Relaxed point defects in Ba5OS4 (I4)

Each is one defect in a periodic cell, named by the atoms that it adds and removes. Nearby atoms may have rearranged, and its site needn't be the most stable one. Unless it was free, the lattice is the bulk crystal's, which may come from another functional.

One S vacancy (Ba25O5S19, charge +2), loosely relaxed in r2SCAN+rVV10:
49
Lattice="0 9.8014 0 -9.8014 0 0 -4.9007 4.9007 15.8549" pbc="T T T"
O -9.795 9.88 2.519
Ba -8.933 2.685 2.678
Ba -2.702 0.878 2.82
Ba -0.89 7.051 2.848
Ba -7.089 8.914 2.815
S -5.879 1.962 2.912
S -1.925 3.966 2.939
Ba -4.909 4.902 2.946
S -7.873 5.763 2.925
S -3.989 7.852 2.886
O -4.939 4.9 5.672
Ba -5.655 2.134 6.014
Ba -2.466 4.208 6.037
Ba -7.461 5.905 6.03
S -10.641 6.861 6.037
Ba -3.947 7.784 6.012
S -6.844 8.967 6.005
S -2.837 10.84 6.008
Ba -9.796 9.741 6.328
O -9.753 9.89 8.837
S -11.735 3.94 9.13
S -7.851 5.736 9.116
S -3.985 7.811 9.132
S -5.858 11.759 9.114
Ba -7.057 8.894 9.247
Ba -12.528 10.658 9.245
Ba -10.696 6.979 9.251
Ba -8.926 12.464 9.399
Ba -4.901 4.877 9.559
O -4.903 4.875 12.135
Ba -11.983 4.007 12.406
Ba -7.642 5.777 12.392
S -10.716 6.842 12.37
Ba -4.005 7.64 12.367
S -6.867 8.865 12.366
S -12.732 10.715 12.366
Ba -5.781 11.929 12.403
S -8.887 12.717 12.399
Ba -9.807 9.769 12.768
O -9.803 9.771 15.38
S -7.846 5.823 15.531
S -13.793 7.828 15.512
S -5.817 11.731 15.544
S -11.754 13.754 15.537
Ba -10.693 7.022 15.56
Ba -7.082 8.914 15.568
Ba -12.551 10.679 15.565
Ba -8.901 12.545 15.582
Ba -4.907 4.862 15.715

One S vacancy (Ba25O5S19), relaxed in r2SCAN+rVV10:
49
Lattice="0 9.8014 0 -9.8014 0 0 -4.9007 4.9007 15.8549" pbc="T T T"
O -9.769 9.796 2.531
S -5.816 1.958 2.847
Ba -2.734 0.898 2.864
Ba -8.927 2.717 2.858
S -1.952 3.984 2.852
S -7.843 5.806 2.855
Ba -10.672 7.077 2.877
S -3.973 7.851 2.85
Ba -7.097 8.92 2.873
Ba -4.898 4.904 3.07
O -4.917 4.816 5.707
Ba -5.765 2.178 6.03
Ba -2.282 4.058 6.042
Ba -7.585 5.731 6.033
S -10.721 6.881 6.018
Ba -4.005 7.713 6.028
S -6.895 8.843 6.024
S -2.943 10.729 6.026
Ba -9.78 9.843 6.34
O -9.774 9.873 8.916
S -11.759 3.979 9.182
S -7.833 5.808 9.183
Ba -10.679 7.032 9.195
S -3.969 7.827 9.182
Ba -7.064 8.904 9.209
Ba -12.55 10.682 9.224
S -5.816 11.754 9.191
Ba -8.935 12.5 9.226
Ba -4.906 4.89 9.517
O -4.877 4.897 12.109
Ba -11.967 4.01 12.386
Ba -7.646 5.785 12.379
S -10.717 6.86 12.352
Ba -4.015 7.632 12.385
S -6.858 8.875 12.366
S -12.743 10.719 12.37
Ba -5.787 11.961 12.387
S -8.871 12.74 12.361
Ba -9.8 9.801 12.664
O -9.795 9.796 15.275
S -7.844 5.819 15.529
S -13.775 7.84 15.537
S -5.817 11.753 15.534
S -11.751 13.778 15.527
Ba -10.686 7.065 15.555
Ba -7.061 8.911 15.56
Ba -12.54 10.686 15.564
Ba -8.913 12.538 15.561
Ba -4.899 4.896 15.787

One S vacancy (Ba25O5S19, charge +1, atomic moments summing to 0.2 μB), loosely relaxed in r2SCAN+rVV10:
49
Lattice="0 9.8014 0 -9.8014 0 0 -4.9007 4.9007 15.8549" pbc="T T T"
O -9.771 9.828 2.532
Ba -2.738 0.888 2.843
Ba -8.92 2.701 2.807
Ba -7.092 8.917 2.846
S -5.834 1.953 2.865
S -1.938 3.969 2.89
S -7.856 5.789 2.881
Ba -10.683 7.071 2.864
S -3.982 7.844 2.866
Ba -4.904 4.897 3.039
O -4.929 4.819 5.702
Ba -5.765 2.165 6.024
Ba -2.361 4.128 6.034
Ba -7.571 5.772 6.036
S -10.679 6.887 6.029
Ba -3.971 7.752 6.023
S -6.869 8.863 6.014
S -2.915 10.788 6.015
Ba -9.782 9.831 6.32
O -9.764 9.891 8.868
S -11.744 3.965 9.157
S -7.839 5.789 9.162
Ba -10.687 7.016 9.22
S -3.977 7.826 9.163
Ba -7.061 8.906 9.225
Ba -12.541 10.679 9.231
S -5.825 11.757 9.161
Ba -8.917 12.49 9.281
Ba -4.901 4.887 9.533
O -4.884 4.892 12.115
Ba -11.975 4.018 12.394
Ba -7.647 5.777 12.388
S -10.713 6.856 12.357
Ba -4.006 7.628 12.388
S -6.857 8.867 12.365
S -12.737 10.72 12.366
Ba -5.789 11.95 12.396
S -8.885 12.728 12.361
Ba -9.799 9.789 12.709
O -9.8 9.786 15.312
S -7.845 5.823 15.533
S -13.788 7.836 15.549
S -5.813 11.749 15.54
S -11.75 13.763 15.533
Ba -10.693 7.049 15.551
Ba -7.07 8.92 15.561
Ba -12.545 10.679 15.56
Ba -8.903 12.533 15.562
Ba -4.9 4.883 15.763
